Relaxed structures from a DFT study of the reaction Ge2H6(g) + H* → GeH3* + GeH4(g) (exchange with a surface group; the molecule's Ge atom gives one of its own H atoms to the leaving group, and takes the surface's) at a surface Ge atom on H-covered Ge(111)

They can include metastable forms and reference structures, such as a clean host or a free molecule. Learned potentials proposed many of the starting structures, and made any amorphous part.

A slab (Ge72H18), relaxed in r2SCAN+rVV10 with the first 27 atoms held:
90
Lattice="12.0007 0 0 -6.0004 10.3929 0 0 0 32.5" pbc="T T F"
H 0 0 6
H 4 0 6
H 8.001 0 6
H -2 3.464 6
H 2 3.464 6
H 6 3.464 6
H -4 6.929 6
H 0 6.929 6
H 4 6.929 6
Ge 0 0 7.54
Ge 4 0 7.54
Ge 8.001 0 7.54
Ge -2 3.464 7.54
Ge 2 3.464 7.54
Ge 6 3.464 7.54
Ge -4 6.929 7.54
Ge 0 6.929 7.54
Ge 4 6.929 7.54
Ge 0 2.309 8.357
Ge 4 2.309 8.357
Ge 8.001 2.309 8.357
Ge -2 5.774 8.357
Ge 2 5.774 8.357
Ge 6 5.774 8.357
Ge -4 9.238 8.357
Ge 0 9.238 8.357
Ge 4 9.238 8.357
Ge 0.003 2.308 10.794
Ge 4.003 2.308 10.794
Ge 8.003 2.308 10.794
Ge -1.998 5.772 10.794
Ge 2.003 5.773 10.794
Ge 6.003 5.772 10.794
Ge -3.998 9.237 10.794
Ge 0.003 9.237 10.794
Ge 4.003 9.236 10.794
Ge 2.005 1.152 11.611
Ge 6.005 1.152 11.611
Ge 10.005 1.152 11.611
Ge 0.004 4.617 11.611
Ge 4.004 4.617 11.611
Ge 8.005 4.617 11.611
Ge -1.996 8.081 11.611
Ge 2.005 8.082 11.611
Ge 6.005 8.081 11.611
Ge 2.007 1.151 14.057
Ge 6.007 1.151 14.057
Ge 10.007 1.151 14.056
Ge 0.006 4.615 14.056
Ge 4.007 4.615 14.056
Ge 8.007 4.615 14.057
Ge -1.993 8.08 14.056
Ge 2.007 8.08 14.057
Ge 6.007 8.08 14.056
Ge -1.992 3.459 14.874
Ge 2.008 3.46 14.874
Ge 6.008 3.459 14.874
Ge -3.992 6.924 14.874
Ge 0.008 6.924 14.874
Ge 4.009 6.924 14.874
Ge -5.992 10.388 14.874
Ge -1.992 10.388 14.874
Ge 2.009 10.388 14.875
Ge -1.991 3.458 17.314
Ge 2.009 3.458 17.315
Ge 6.01 3.459 17.315
Ge -3.99 6.923 17.315
Ge 0.01 6.923 17.314
Ge 4.01 6.922 17.315
Ge -5.99 10.387 17.315
Ge -1.991 10.387 17.315
Ge 2.01 10.387 17.316
Ge 0.011 2.303 18.098
Ge 4.011 2.303 18.097
Ge 8.012 2.303 18.098
Ge -1.988 5.767 18.096
Ge 2.012 5.768 18.097
Ge 6.012 5.767 18.098
Ge -3.989 9.231 18.098
Ge 0.011 9.231 18.098
Ge 4.012 9.231 18.097
H 0.012 2.301 19.64
H 4.014 2.302 19.639
H 8.015 2.304 19.64
H -1.986 5.765 19.639
H 2.013 5.766 19.64
H 6.014 5.766 19.64
H -3.987 9.23 19.64
H 0.012 9.23 19.64
H 4.015 9.229 19.639

A slab (Ge74H24), relaxed in r2SCAN+rVV10 with the first 27 atoms held:
98
Lattice="12.0007 0 0 -6.0004 10.3929 0 0 0 32.5" pbc="T T F"
H 0 0 6
H 4 0 6
H 8.001 0 6
H -2 3.464 6
H 2 3.464 6
H 6 3.464 6
H -4 6.929 6
H 0 6.929 6
H 4 6.929 6
Ge 0 0 7.54
Ge 4 0 7.54
Ge 8.001 0 7.54
Ge -2 3.464 7.54
Ge 2 3.464 7.54
Ge 6 3.464 7.54
Ge -4 6.929 7.54
Ge 0 6.929 7.54
Ge 4 6.929 7.54
Ge 0 2.309 8.357
Ge 4 2.309 8.357
Ge 8.001 2.309 8.357
Ge -2 5.774 8.357
Ge 2 5.774 8.357
Ge 6 5.774 8.357
Ge -4 9.238 8.357
Ge 0 9.238 8.357
Ge 4 9.238 8.357
Ge 0.002 2.308 10.795
Ge 4.003 2.308 10.794
Ge 8.003 2.307 10.794
Ge -1.997 5.771 10.795
Ge 2.002 5.772 10.795
Ge 6.003 5.771 10.794
Ge -3.997 9.237 10.793
Ge 0.002 9.237 10.794
Ge 4.002 9.237 10.794
Ge 2.004 1.153 11.611
Ge 6.004 1.152 11.612
Ge 10.004 1.152 11.613
Ge 0.004 4.616 11.614
Ge 4.004 4.616 11.613
Ge 8.005 4.616 11.613
Ge -1.997 8.081 11.61
Ge 2.003 8.081 11.612
Ge 6.005 8.081 11.608
Ge 2.006 1.151 14.057
Ge 6.006 1.151 14.059
Ge 10.006 1.151 14.059
Ge 0.006 4.615 14.061
Ge 4.006 4.614 14.059
Ge 8.007 4.614 14.059
Ge -1.996 8.079 14.055
Ge 2.005 8.079 14.058
Ge 6.008 8.08 14.051
Ge -1.992 3.459 14.88
Ge 2.008 3.458 14.88
Ge 6.008 3.459 14.878
Ge -3.994 6.923 14.873
Ge 0.004 6.925 14.875
Ge 4.011 6.926 14.868
Ge -5.993 10.387 14.873
Ge -1.993 10.387 14.874
Ge 2.007 10.388 14.877
Ge -1.991 3.458 17.323
Ge 2.01 3.454 17.323
Ge 6.009 3.458 17.32
Ge -3.994 6.922 17.314
Ge 0.003 6.926 17.316
Ge 4.016 6.926 17.306
Ge -5.991 10.385 17.313
Ge -1.992 10.385 17.315
Ge 2.009 10.387 17.318
Ge 0.01 2.298 18.103
Ge 4.013 2.299 18.102
Ge 8.011 2.302 18.103
Ge -1.994 5.768 18.102
Ge 2.013 5.773 18.07
Ge 6.01 5.767 18.101
Ge -3.991 9.23 18.098
Ge 0.01 9.233 18.102
Ge 4.011 9.23 18.098
H 0.012 2.279 19.644
H 4.017 2.287 19.644
H 8.012 2.3 19.646
H -2.002 5.776 19.643
H 2.029 5.796 19.61
H 6.01 5.772 19.643
H -3.988 9.229 19.64
H 0.01 9.232 19.644
H 4.015 9.222 19.64
H 0.115 4.414 21.147
H 3.582 4.255 21.372
H 0.203 6.855 21.507
H 3.675 6.694 21.747
Ge 0.641 5.507 22.071
Ge 3.042 5.394 22.231
H 0.001 5.326 23.445
H 3.472 5.155 23.676

A slab (Ge74H24), relaxed in r2SCAN+rVV10 with the first 27 atoms held:
98
Lattice="12.0007 0 0 -6.0004 10.3929 0 0 0 32.5" pbc="T T F"
H 0 0 6
H 4 0 6
H 8.001 0 6
H -2 3.464 6
H 2 3.464 6
H 6 3.464 6
H -4 6.929 6
H 0 6.929 6
H 4 6.929 6
Ge 0 0 7.54
Ge 4 0 7.54
Ge 8.001 0 7.54
Ge -2 3.464 7.54
Ge 2 3.464 7.54
Ge 6 3.464 7.54
Ge -4 6.929 7.54
Ge 0 6.929 7.54
Ge 4 6.929 7.54
Ge 0 2.309 8.357
Ge 4 2.309 8.357
Ge 8.001 2.309 8.357
Ge -2 5.774 8.357
Ge 2 5.774 8.357
Ge 6 5.774 8.357
Ge -4 9.238 8.357
Ge 0 9.238 8.357
Ge 4 9.238 8.357
Ge 0.004 2.31 10.794
Ge 4.004 2.31 10.795
Ge 8.004 2.309 10.794
Ge -1.996 5.773 10.794
Ge 2.004 5.774 10.794
Ge 6.003 5.775 10.794
Ge -3.997 9.24 10.795
Ge 0.004 9.239 10.794
Ge 4.004 9.238 10.794
Ge 2.005 1.156 11.614
Ge 6.006 1.155 11.61
Ge 10.007 1.154 11.611
Ge 0.007 4.618 11.612
Ge 4.005 4.618 11.612
Ge 8.004 4.619 11.608
Ge -1.995 8.083 11.61
Ge 2.006 8.083 11.611
Ge 6.006 8.084 11.61
Ge 2.008 1.156 14.061
Ge 6.009 1.154 14.056
Ge 10.011 1.154 14.057
Ge 0.011 4.617 14.058
Ge 4.007 4.618 14.059
Ge 8.005 4.619 14.052
Ge -1.992 8.082 14.054
Ge 2.009 8.083 14.056
Ge 6.009 8.084 14.056
Ge 8.011 -0.001 14.873
Ge -1.993 3.465 14.864
Ge 2.012 3.464 14.887
Ge 6.01 3.463 14.875
Ge -3.991 6.927 14.872
Ge 0.01 6.928 14.871
Ge 4.011 6.928 14.873
Ge -5.989 10.391 14.879
Ge -1.99 10.391 14.871
Ge 8.015 -0.001 17.313
Ge -1.993 3.468 17.301
Ge 2.016 3.466 17.334
Ge 6.013 3.463 17.317
Ge -3.988 6.926 17.312
Ge 0.012 6.928 17.311
Ge 4.014 6.929 17.313
Ge -5.987 10.391 17.322
Ge -1.986 10.389 17.31
Ge 0.004 2.313 18.084
Ge 4.02 2.3 18.103
Ge 8.016 2.308 18.096
Ge -1.986 5.772 18.094
Ge 2.015 5.781 18.101
Ge 6.014 5.772 18.099
Ge -3.982 9.234 18.098
Ge 0.015 9.236 18.094
Ge 4.013 9.236 18.101
H -0.034 2.32 19.623
H 4.043 2.278 19.645
H 8.026 2.311 19.638
H -1.984 5.766 19.636
H 2.016 5.804 19.642
H 6.017 5.773 19.641
H -3.964 9.223 19.639
H 0.017 9.234 19.636
H 4.008 9.231 19.644
H 2.14 3.472 20.937
H 0.075 0.207 21.198
H -0.063 3.826 22.001
Ge 1.279 3.114 22.142
H 2.329 0.036 22.193
Ge 0.98 0.737 22.304
H 1.974 3.633 23.397
H 0.361 0.379 23.649

A slab (Ge74H24), relaxed in r2SCAN+rVV10 with the first 27 atoms held:
98
Lattice="12.0007 0 0 -6.0004 10.3929 0 0 0 32.5" pbc="T T F"
H 0 0 6
H 4 0 6
H 8.001 0 6
H -2 3.464 6
H 2 3.464 6
H 6 3.464 6
H -4 6.929 6
H 0 6.929 6
H 4 6.929 6
Ge 0 0 7.54
Ge 4 0 7.54
Ge 8.001 0 7.54
Ge -2 3.464 7.54
Ge 2 3.464 7.54
Ge 6 3.464 7.54
Ge -4 6.929 7.54
Ge 0 6.929 7.54
Ge 4 6.929 7.54
Ge 0 2.309 8.357
Ge 4 2.309 8.357
Ge 8.001 2.309 8.357
Ge -2 5.774 8.357
Ge 2 5.774 8.357
Ge 6 5.774 8.357
Ge -4 9.238 8.357
Ge 0 9.238 8.357
Ge 4 9.238 8.357
Ge 0.002 2.309 10.795
Ge 4.002 2.308 10.794
Ge 8.002 2.308 10.794
Ge -1.998 5.772 10.795
Ge 2.001 5.772 10.795
Ge 6.002 5.772 10.794
Ge -3.997 9.236 10.795
Ge 0.002 9.237 10.794
Ge 4 9.237 10.794
Ge 2.004 1.153 11.611
Ge 6.004 1.152 11.611
Ge 10.004 1.152 11.61
Ge 0.003 4.618 11.615
Ge 4.003 4.616 11.611
Ge 8.004 4.615 11.61
Ge -1.994 8.08 11.614
Ge 2.001 8.08 11.614
Ge 6.002 8.082 11.605
Ge 6.004 8.082 14.047
Ge 2.006 1.151 14.057
Ge 6.006 1.15 14.057
Ge 10.006 1.151 14.055
Ge 0.006 4.617 14.063
Ge 4.005 4.614 14.057
Ge 8.006 4.613 14.056
Ge -1.991 8.078 14.06
Ge 2.001 8.078 14.061
Ge -1.993 3.458 14.875
Ge 2.007 3.459 14.878
Ge 6.007 3.459 14.875
Ge -3.997 6.926 14.86
Ge 0.007 6.922 14.897
Ge 4.009 6.925 14.866
Ge -5.993 10.387 14.87
Ge -1.994 10.387 14.875
Ge 2.007 10.388 14.875
Ge -1.993 3.457 17.316
Ge 2.009 3.455 17.32
Ge 6.008 3.458 17.317
Ge -3.997 6.926 17.295
Ge 0.008 6.92 17.348
Ge 4.014 6.925 17.304
Ge -5.993 10.388 17.31
Ge -1.991 10.387 17.315
Ge 2.008 10.384 17.316
Ge 0.008 2.3 18.101
Ge 4.01 2.301 18.103
Ge 8.01 2.301 18.097
Ge -2.01 5.767 18.093
Ge 2.025 5.765 18.098
Ge 6.012 5.77 18.09
Ge -3.992 9.23 18.091
Ge 0.009 9.238 18.108
Ge 4.011 9.23 18.096
H 0.006 2.282 19.642
H 4.013 2.298 19.645
H 8.014 2.297 19.64
H -2.076 5.763 19.631
H 2.084 5.761 19.638
H 6.022 5.778 19.632
H -3.992 9.221 19.634
H 4.016 9.225 19.638
H 0.009 9.264 19.65
H -0.026 4.524 21.015
H -0.022 6.998 20.988
Ge -0.143 5.771 21.885
H 8.591 5.791 22.058
H 1.016 5.779 22.879
Ge -2.246 5.791 23.044
H -2.366 4.56 23.936
H -2.348 7.039 23.915

A slab (Ge73H20), relaxed in r2SCAN+rVV10 with the first 27 atoms held:
93
Lattice="12.0007 0 0 -6.0004 10.3929 0 0 0 32.5" pbc="T T F"
H 0 0 6
H 4 0 6
H 8.001 0 6
H -2 3.464 6
H 2 3.464 6
H 6 3.464 6
H -4 6.929 6
H 0 6.929 6
H 4 6.929 6
Ge 0 0 7.54
Ge 4 0 7.54
Ge 8.001 0 7.54
Ge -2 3.464 7.54
Ge 2 3.464 7.54
Ge 6 3.464 7.54
Ge -4 6.929 7.54
Ge 0 6.929 7.54
Ge 4 6.929 7.54
Ge 0 2.309 8.357
Ge 4 2.309 8.357
Ge 8.001 2.309 8.357
Ge -2 5.774 8.357
Ge 2 5.774 8.357
Ge 6 5.774 8.357
Ge -4 9.238 8.357
Ge 0 9.238 8.357
Ge 4 9.238 8.357
Ge 0.002 2.308 10.794
Ge 4.003 2.308 10.794
Ge 8.003 2.308 10.794
Ge -1.998 5.772 10.794
Ge 2.002 5.772 10.795
Ge 6.003 5.772 10.794
Ge -3.998 9.237 10.793
Ge 0.003 9.237 10.794
Ge 4.002 9.237 10.794
Ge 2.004 1.152 11.61
Ge 6.004 1.153 11.612
Ge 10.004 1.153 11.612
Ge 0.003 4.616 11.612
Ge 4.005 4.617 11.612
Ge 8.004 4.617 11.612
Ge -1.997 8.081 11.61
Ge 2.004 8.081 11.612
Ge 6.004 8.081 11.61
Ge 2.006 1.15 14.056
Ge 6.007 1.152 14.058
Ge 10.006 1.152 14.058
Ge 0.006 4.615 14.057
Ge 4.007 4.615 14.058
Ge 8.007 4.615 14.058
Ge -1.995 8.08 14.055
Ge 2.006 8.08 14.058
Ge 6.006 8.08 14.056
Ge -1.992 3.46 14.878
Ge 2.008 3.459 14.872
Ge 6.008 3.46 14.877
Ge -3.993 6.924 14.873
Ge 0.007 6.925 14.872
Ge 4.008 6.924 14.874
Ge -5.993 10.388 14.873
Ge -1.993 10.388 14.874
Ge 2.008 10.388 14.877
Ge -1.99 3.459 17.32
Ge 2.009 3.463 17.313
Ge 6.01 3.459 17.319
Ge -3.99 6.924 17.314
Ge 0.014 6.922 17.313
Ge 4.007 6.921 17.316
Ge -5.99 10.387 17.314
Ge -1.991 10.388 17.314
Ge 2.009 10.387 17.319
Ge 0.013 2.302 18.099
Ge 4.01 2.304 18.098
Ge 8.011 2.303 18.101
Ge -1.988 5.77 18.097
Ge 2.011 5.768 18.12
Ge 6.012 5.769 18.1
Ge -3.989 9.232 18.098
Ge 0.01 9.231 18.099
Ge 4.012 9.231 18.099
H 0.016 2.293 19.641
H 4.012 2.3 19.64
H 8.012 2.302 19.644
H -1.988 5.773 19.64
H 6.021 5.77 19.642
H -3.987 9.231 19.64
H 0.007 9.233 19.641
H 4.018 9.231 19.641
Ge 1.99 5.751 20.542
H 0.79 4.952 21.041
H 3.266 5.11 21.08
H 1.892 7.177 21.077
